Relaxed structures: I4/mmm Ba2HfS4(001) on P42/mnm SnO2(100)

2 cells of Ba2HfS4(001) on 3 of SnO2(100), with [010] along [010]; the film is strained by −2.3% and −3.5% in the plane and +1.8% along its normal. The learned potential PET-MAD placed the film on the substrate, for up to three pairs of terminations. DFT then relaxed up to 6 Å on each side of the interface, with the rest of the substrate held and the rest of the film rigid, and the same atoms of each slab alone.

The interface (12 Ba, 6 Hf, 48 O, 24 S and 24 Sn atoms), relaxed in r2SCAN+rVV10:
114
Lattice="0 4.7519 0 -9.6145 0 0 0 0 56" pbc="T T F"
O -6.41 1.725 7.199
O -3.206 1.725 7.199
O -0.001 1.725 7.199
Sn -8.013 2.321 8.234
Sn -4.808 2.321 8.234
Sn -1.603 2.321 8.234
O -6.41 3.425 9.093
O -3.205 3.425 9.093
O 0 3.425 9.093
O -8.013 0.973 9.751
O -4.809 0.973 9.751
O -1.604 0.973 9.751
Sn -6.411 0.005 10.636
Sn -3.206 0.005 10.636
Sn -0.001 0.005 10.636
O -8.013 3.822 11.543
O -4.809 3.822 11.543
O -1.604 3.822 11.543
O -6.41 1.451 12.095
O -3.205 1.451 12.095
O 0 1.451 12.095
Sn -8.012 2.376 13.007
Sn -4.807 2.376 13.007
Sn -1.602 2.376 13.007
O -6.41 3.3 13.931
O -3.205 3.3 13.931
O 0 3.3 13.931
O -8.012 0.923 14.46
O -4.807 0.923 14.46
O -1.602 0.923 14.46
Sn -6.41 0 15.383
Sn -3.205 0 15.383
Sn 0 0 15.383
O -8.012 3.828 16.307
O -4.807 3.828 16.307
O -1.602 3.828 16.307
O -6.41 1.452 16.836
O -3.205 1.452 16.836
O 0 1.452 16.836
Sn -8.012 2.376 17.759
Sn -4.807 2.376 17.759
Sn -1.602 2.376 17.759
O -6.41 3.3 18.683
O -3.205 3.3 18.683
O 0 3.3 18.683
O -8.012 0.923 19.212
O -4.807 0.923 19.212
O -1.602 0.923 19.212
Sn -6.41 0 20.135
Sn -3.205 0 20.135
Sn 0 0 20.135
O -4.819 3.803 21.005
O -1.591 3.803 21.004
O -8.012 3.809 21.053
O -9.581 1.427 21.64
O -6.443 1.427 21.64
O -3.204 1.372 21.643
Sn -4.841 2.383 22.468
Sn -1.568 2.383 22.468
Sn -8.012 2.423 22.603
O -3.204 3.375 23.18
O -6.384 3.413 23.397
O -0.025 3.414 23.397
O -4.816 1.099 24.07
O -1.593 1.1 24.069
O -8.012 1.08 24.189
Sn -3.204 4.711 24.622
Sn -6.366 4.729 25.014
Sn -0.044 4.729 25.014
O -8.012 3.796 25.737
O -4.653 3.811 25.67
O -1.756 3.81 25.671
S -5.85 1.054 27.552
S -0.561 1.054 27.552
Ba -3.206 3.209 27.78
Ba -8.013 3.305 28.149
S -3.206 0.887 30.031
Hf -5.616 0.923 30.165
Hf -0.797 0.923 30.164
S -5.557 3.299 30.218
S -0.852 3.299 30.218
S -8.013 0.907 30.356
Ba -8.013 3.306 32.479
Ba -3.205 3.306 32.479
S -5.61 0.93 32.766
S -0.803 0.93 32.766
S -8.014 3.306 35.59
S -3.207 3.306 35.59
Ba -5.609 0.93 35.877
Ba -0.802 0.93 35.877
S -8.01 0.93 38.182
S -3.203 0.93 38.182
Hf -8.014 3.306 38.183
S -5.611 3.305 38.182
Hf -3.207 3.306 38.183
S -0.803 3.305 38.182
Ba -5.609 0.93 40.487
Ba -0.802 0.93 40.487
S -8.014 3.306 40.775
S -3.206 3.306 40.775
S -5.61 0.93 43.598
S -0.803 0.93 43.598
Ba -8.012 3.306 43.885
Ba -3.205 3.306 43.885
S -8.015 0.925 46.184
Hf -5.611 0.926 46.222
S -3.207 0.925 46.184
Hf -0.803 0.926 46.222
S -5.61 3.302 46.176
S -0.802 3.302 46.176
Ba -8.012 3.302 48.395
Ba -3.205 3.302 48.395
S -5.61 0.928 48.776
S -0.803 0.928 48.776

The strained slab of I4/mmm Ba2HfS4(001) alone (12 Ba, 6 Hf and 24 S atoms), relaxed in r2SCAN+rVV10:
42
Lattice="0 4.7519 0 -9.6145 0 0 0 0 34.56" pbc="T T F"
S -5.612 1.003 6.673
S -0.804 1.003 6.674
Ba -8.014 3.377 7.04
Ba -3.206 3.38 7.04
Hf -5.612 1.003 9.231
Hf -0.805 1.003 9.231
S -8.015 1.003 9.275
S -3.208 1.003 9.274
S -5.607 3.379 9.282
S -0.8 3.379 9.282
Ba -8.014 3.38 11.579
Ba -3.207 3.38 11.579
S -5.612 1.004 11.866
S -0.804 1.004 11.866
S -8.015 3.38 14.69
S -3.208 3.38 14.69
Ba -5.611 1.004 14.977
Ba -0.803 1.004 14.977
S -8.011 1.004 17.282
S -3.204 1.004 17.282
Hf -8.016 3.38 17.283
S -5.612 3.379 17.282
Hf -3.208 3.38 17.283
S -0.805 3.379 17.282
Ba -5.611 1.004 19.587
Ba -0.803 1.004 19.587
S -8.015 3.38 19.875
S -3.208 3.38 19.875
S -5.612 1.004 22.698
S -0.805 1.004 22.698
Ba -8.014 3.38 22.986
Ba -3.207 3.38 22.986
S -8.016 1 25.284
Hf -5.612 1 25.322
S -3.209 1 25.284
Hf -0.805 1 25.322
S -5.611 3.376 25.276
S -0.804 3.376 25.276
Ba -8.014 3.377 27.495
Ba -3.207 3.377 27.495
S -5.612 1.002 27.876
S -0.804 1.002 27.876
